Relaxed structures: P-3m1 SrMg2N2(10-11) on P63/mmc BN(0001)

3 cells of SrMg2N2(10-11) on 14 of BN(0001), with [01-1-1] along [01-10]; the film is strained by +2.1% and −2.6% in the plane and +0.3% along its normal. The learned potential PET-MAD placed the film on the substrate, for up to three pairs of terminations. DFT then relaxed up to 6 Å on each side of the interface, with the rest of the substrate held and the rest of the film rigid, and the same atoms of each slab alone.

The interface (84 B, 42 Mg, 126 N and 21 Sr atoms), relaxed in r2SCAN+rVV10:
273
Lattice="-7.5069 -4.3341 0 2.5023 -8.6682 0 0 0 51.2" pbc="T T F"
B -4.988 -11.557 6.859
N -4.988 -10.113 6.858
N -2.486 -10.113 6.858
B -3.737 -9.39 6.859
B -1.235 -9.39 6.859
N -6.239 -7.946 6.858
N -3.737 -7.946 6.858
N -1.235 -7.946 6.858
N 1.268 -7.946 6.858
B -4.988 -7.223 6.859
B -2.486 -7.223 6.859
B 0.017 -7.223 6.859
N -4.988 -5.779 6.858
N -2.486 -5.779 6.858
N 0.017 -5.779 6.858
B -6.239 -5.056 6.859
B -3.737 -5.056 6.859
B -1.235 -5.056 6.859
B 1.268 -5.056 6.859
N -6.239 -3.612 6.858
N -3.737 -3.611 6.858
N -1.235 -3.611 6.858
B -4.988 -2.889 6.859
B -2.486 -2.889 6.859
B 0.017 -2.889 6.859
N -2.486 -1.444 6.858
N 0.016 -1.444 6.858
B -1.234 -0.722 6.859
N -5.014 -11.567 10.182
B -5.014 -10.122 10.182
B -2.512 -10.122 10.182
N -3.763 -9.4 10.182
N -1.261 -9.4 10.182
B -6.265 -7.955 10.182
B -3.763 -7.955 10.182
B -1.261 -7.955 10.182
B 1.242 -7.955 10.182
N -5.014 -7.233 10.182
N -2.512 -7.233 10.182
N -0.01 -7.233 10.182
B -5.014 -5.788 10.182
B -2.512 -5.788 10.182
B -0.01 -5.788 10.182
N -6.266 -5.066 10.182
N -3.763 -5.066 10.182
N -1.261 -5.066 10.182
N 1.241 -5.066 10.182
B -6.265 -3.621 10.182
B -3.763 -3.621 10.182
B -1.261 -3.621 10.182
N -5.014 -2.899 10.182
N -2.512 -2.898 10.182
N -0.01 -2.898 10.182
B -2.512 -1.454 10.182
B -0.01 -1.454 10.182
N -1.261 -0.732 10.182
B -5.005 -11.558 13.55
N -5.005 -10.113 13.55
N -2.502 -10.113 13.55
B -3.753 -9.39 13.55
B -1.251 -9.39 13.55
N -6.256 -7.946 13.55
N -3.753 -7.946 13.55
N -1.251 -7.946 13.55
N 1.251 -7.946 13.55
B -5.005 -7.223 13.55
B -2.502 -7.223 13.55
B 0 -7.223 13.55
N -5.005 -5.779 13.55
N -2.502 -5.779 13.55
N 0 -5.779 13.55
B -6.256 -5.056 13.55
B -3.753 -5.056 13.55
B -1.251 -5.056 13.55
B 1.251 -5.056 13.55
N -6.256 -3.612 13.55
N -3.753 -3.612 13.55
N -1.251 -3.612 13.55
B -5.005 -2.889 13.55
B -2.502 -2.889 13.55
B 0 -2.889 13.55
N -2.502 -1.445 13.55
N 0 -1.445 13.55
B -1.251 -0.722 13.55
N -5.005 -11.558 16.786
B -5.005 -10.113 16.786
B -2.502 -10.113 16.786
N -3.753 -9.39 16.786
N -1.251 -9.39 16.786
B -6.256 -7.946 16.786
B -3.753 -7.946 16.786
B -1.251 -7.946 16.786
B 1.251 -7.946 16.786
N -5.005 -7.223 16.786
N -2.502 -7.223 16.786
N 0 -7.223 16.786
B -5.005 -5.779 16.786
B -2.502 -5.779 16.786
B 0 -5.779 16.786
N -6.256 -5.056 16.786
N -3.753 -5.056 16.786
N -1.251 -5.056 16.786
N 1.251 -5.056 16.786
B -6.256 -3.612 16.786
B -3.753 -3.612 16.786
B -1.251 -3.612 16.786
N -5.005 -2.889 16.786
N -2.502 -2.889 16.786
N 0 -2.889 16.786
B -2.502 -1.445 16.786
B 0 -1.445 16.786
N -1.251 -0.722 16.786
B -5.018 -11.571 20.073
N -5.018 -10.127 20.073
N -2.516 -10.126 20.072
B -3.767 -9.403 20.073
B -1.264 -9.404 20.072
N -6.269 -7.958 20.072
N -3.766 -7.959 20.073
N -1.265 -7.96 20.073
N 1.237 -7.959 20.075
B -5.018 -7.237 20.073
B -2.515 -7.236 20.075
B -0.014 -7.236 20.074
N -5.018 -5.792 20.073
N -2.516 -5.792 20.075
N -0.013 -5.792 20.073
B -6.269 -5.069 20.075
B -3.767 -5.069 20.073
B -1.264 -5.07 20.073
B 1.238 -5.069 20.075
N -6.269 -3.624 20.074
N -3.767 -3.625 20.072
N -1.265 -3.626 20.073
B -5.017 -2.902 20.074
B -2.515 -2.902 20.075
B -0.014 -2.903 20.072
N -2.515 -1.458 20.072
N -0.013 -1.458 20.074
B -1.264 -0.736 20.075
B -3.796 -7.977 23.341
N -5.05 -7.26 23.342
N -2.543 -7.26 23.34
B -0.041 -5.813 23.345
N -6.298 -5.09 23.343
N 1.206 -5.094 23.288
B -3.795 -3.646 23.323
N -5.048 -2.928 23.349
N -2.547 -2.925 23.288
B -2.542 -1.484 23.333
N -1.294 -0.758 23.344
N -5.051 -11.593 23.414
B -2.549 -10.151 23.41
B -5.053 -10.144 23.352
N -3.801 -9.422 23.375
N -1.292 -9.431 23.399
B -6.297 -7.988 23.38
B -1.294 -7.983 23.377
B 1.203 -7.984 23.371
N -0.045 -7.258 23.355
B -5.052 -5.817 23.358
B -2.548 -5.819 23.378
N -3.799 -5.093 23.378
N -1.296 -5.094 23.416
B -6.298 -3.649 23.366
B -1.303 -3.645 23.407
B -0.042 -1.475 23.388
N -0.044 -2.925 23.456
Mg -0.875 -10.131 26.312
Mg -4.204 -8.706 26.316
Mg -0.037 -2.916 26.278
Sr -5.273 -11.618 26.742
Sr -1.103 -5.838 26.735
Sr -4.438 -4.39 26.729
N -2.891 -10.28 26.775
N 1.276 -4.5 26.757
N -2.06 -3.053 26.758
N -0.123 -8.353 27.18
N -3.461 -6.911 27.174
N -6.797 -5.466 27.163
Mg -5.486 -7.035 27.842
Mg -1.306 -1.262 27.845
Mg -2.144 -8.478 27.857
Mg 1.148 -4.997 28.849
Mg -2.187 -3.554 28.848
Mg -3.02 -10.778 28.854
N -5.039 -10.935 29.521
N -0.869 -5.157 29.519
N -4.204 -3.713 29.522
Sr 0.105 -7.732 29.728
Sr -3.235 -6.285 29.727
Sr -6.568 -4.844 29.726
N -2.279 -8.957 29.899
N -5.617 -7.511 29.891
N -1.444 -1.734 29.892
Mg -0.964 -10.552 30.533
Mg -4.303 -9.106 30.533
Mg -0.132 -3.328 30.532
Mg -5.154 -11.329 31.681
Mg -0.984 -5.55 31.681
Mg -4.32 -4.105 31.681
N 0.331 -7.155 32.365
N -3.006 -5.71 32.365
N -6.342 -4.265 32.365
Sr -2.047 -8.33 32.509
Sr -5.383 -6.885 32.509
Sr -1.212 -1.106 32.509
N -4.425 -9.507 32.654
N -0.254 -3.728 32.654
N -3.591 -2.284 32.654
Mg -3.11 -11.112 33.337
Mg 1.06 -5.333 33.337
Mg -2.276 -3.888 33.337
Mg 0.196 -7.542 34.489
Mg -3.141 -6.097 34.489
Mg -6.477 -4.652 34.489
N 1.51 -9.146 35.172
N -1.826 -7.702 35.172
N -5.163 -6.257 35.172
Sr -0.867 -10.322 35.316
Sr -4.203 -8.877 35.316
Sr -0.033 -3.098 35.316
N -3.245 -11.499 35.461
N 0.925 -5.72 35.461
N -2.411 -4.275 35.461
Mg -5.267 -11.659 36.144
Mg -1.096 -5.88 36.144
Mg -4.433 -4.435 36.144
Mg -1.961 -8.089 37.296
Mg -5.298 -6.644 37.296
Mg -1.127 -0.865 37.296
N -0.647 -9.694 37.979
N -3.983 -8.249 37.979
N 0.187 -2.47 37.979
Sr -3.024 -10.869 38.123
Sr 1.147 -5.09 38.123
Sr -2.19 -3.645 38.123
N 2.105 -7.712 38.268
N -1.231 -6.267 38.268
N -4.568 -4.822 38.268
Mg 0.083 -7.872 38.951
Mg -3.253 -6.427 38.951
Mg -6.59 -4.982 38.951
Mg -0.765 -10.095 40.098
Mg -4.102 -8.65 40.098
Mg 0.069 -2.872 40.098
N -2.789 -10.249 40.732
N -6.126 -8.804 40.732
N -1.955 -3.025 40.732
Sr -5.178 -11.467 40.909
Sr -1.007 -5.688 40.909
Sr -4.344 -4.244 40.909
N -0.037 -8.28 41.101
N -3.374 -6.835 41.101
N -6.71 -5.39 41.101
Mg -2.05 -8.43 41.788
Mg -5.387 -6.985 41.788
Mg -1.216 -1.206 41.788
Mg -2.931 -10.72 42.789
Mg 1.239 -4.941 42.789
Mg -2.097 -3.497 42.789
N -4.95 -10.848 43.462
N -0.779 -5.069 43.462
N -4.116 -3.624 43.462
N -2.183 -8.928 43.874
Sr 0.215 -7.606 43.921
N -5.52 -7.484 43.874
Sr -3.122 -6.162 43.921
Sr -6.458 -4.717 43.921
N -1.349 -1.705 43.874
Mg -0.873 -10.517 44.377
Mg -4.209 -9.072 44.377
Mg -0.038 -3.293 44.377

The strained slab of P-3m1 SrMg2N2(10-11) alone (42 Mg, 42 N and 21 Sr atoms), relaxed in r2SCAN+rVV10:
105
Lattice="-7.5069 -4.3341 0 2.5023 -8.6682 0 0 0 32" pbc="T T F"
Mg -0.853 -10.125 6.958
Mg -4.189 -8.681 6.959
Mg -0.019 -2.901 6.959
Sr -5.259 -11.607 7.403
N -2.878 -10.269 7.447
Sr -1.09 -5.827 7.402
N 1.292 -4.49 7.447
Sr -4.426 -4.381 7.404
N -2.044 -3.045 7.447
N -0.108 -8.349 7.861
N -3.444 -6.904 7.862
N -6.781 -5.459 7.862
Mg -2.13 -8.477 8.527
Mg -5.467 -7.032 8.527
Mg -1.297 -1.254 8.528
Mg -3.009 -10.774 9.533
Mg 1.162 -4.995 9.532
Mg -2.174 -3.551 9.533
N -5.025 -10.93 10.206
N -0.854 -5.152 10.206
N -4.191 -3.707 10.206
Sr 0.118 -7.727 10.408
Sr -3.218 -6.284 10.408
Sr -6.555 -4.838 10.408
N -2.267 -8.954 10.577
N -5.603 -7.509 10.577
N -1.432 -1.731 10.577
Mg -0.952 -10.547 11.215
Mg -4.289 -9.103 11.215
Mg -0.118 -3.324 11.215
Mg -5.141 -11.325 12.365
Mg -0.971 -5.546 12.365
Mg -4.307 -4.102 12.365
N 0.344 -7.151 13.049
N -2.993 -5.707 13.049
N -6.329 -4.262 13.049
Sr -2.033 -8.326 13.192
Sr -5.37 -6.882 13.192
Sr -1.199 -1.103 13.192
N -4.411 -9.504 13.337
N -0.241 -3.725 13.337
N -3.577 -2.28 13.337
Mg -3.097 -11.108 14.021
Mg 1.074 -5.329 14.021
Mg -2.263 -3.885 14.021
Mg 0.209 -7.538 15.172
Mg -3.127 -6.093 15.172
Mg -6.464 -4.649 15.172
N 1.524 -9.143 15.856
N -1.813 -7.698 15.856
N -5.149 -6.254 15.856
Sr -0.854 -10.318 15.999
Sr -4.19 -8.873 15.999
Sr -0.019 -3.095 15.999
N -3.232 -11.495 16.145
N 0.939 -5.716 16.145
N -2.398 -4.272 16.145
Mg -5.253 -11.655 16.828
Mg -1.083 -5.876 16.828
Mg -4.419 -4.432 16.828
Mg -1.948 -8.085 17.979
Mg -5.284 -6.641 17.979
Mg -1.114 -0.862 17.979
N -0.633 -9.69 18.663
N -3.97 -8.245 18.663
N 0.201 -2.467 18.663
Sr -3.01 -10.865 18.806
Sr 1.16 -5.087 18.806
Sr -2.176 -3.642 18.806
N 2.118 -7.708 18.951
N -1.218 -6.264 18.951
N -4.554 -4.819 18.951
Mg 0.097 -7.868 19.635
Mg -3.24 -6.423 19.635
Mg -6.576 -4.979 19.635
Mg -0.752 -10.092 20.781
Mg -4.088 -8.647 20.781
Mg 0.082 -2.868 20.781
N -2.776 -10.245 21.416
N -6.112 -8.8 21.416
N -1.942 -3.022 21.416
Sr -5.165 -11.464 21.592
Sr -0.994 -5.685 21.592
Sr -4.33 -4.24 21.592
N -0.024 -8.276 21.785
N -3.36 -6.832 21.785
N -6.697 -5.387 21.785
Mg -2.037 -8.426 22.471
Mg -5.373 -6.981 22.471
Mg -1.203 -1.203 22.471
Mg -2.918 -10.717 23.472
Mg 1.253 -4.938 23.472
Mg -2.084 -3.493 23.472
N -4.936 -10.844 24.145
N -0.766 -5.065 24.145
N -4.102 -3.621 24.145
N -2.17 -8.925 24.557
Sr 0.228 -7.603 24.605
N -5.506 -7.48 24.557
Sr -3.108 -6.158 24.605
Sr -6.445 -4.713 24.605
N -1.336 -1.702 24.557
Mg -0.859 -10.513 25.06
Mg -4.196 -9.069 25.06
Mg -0.025 -3.29 25.06
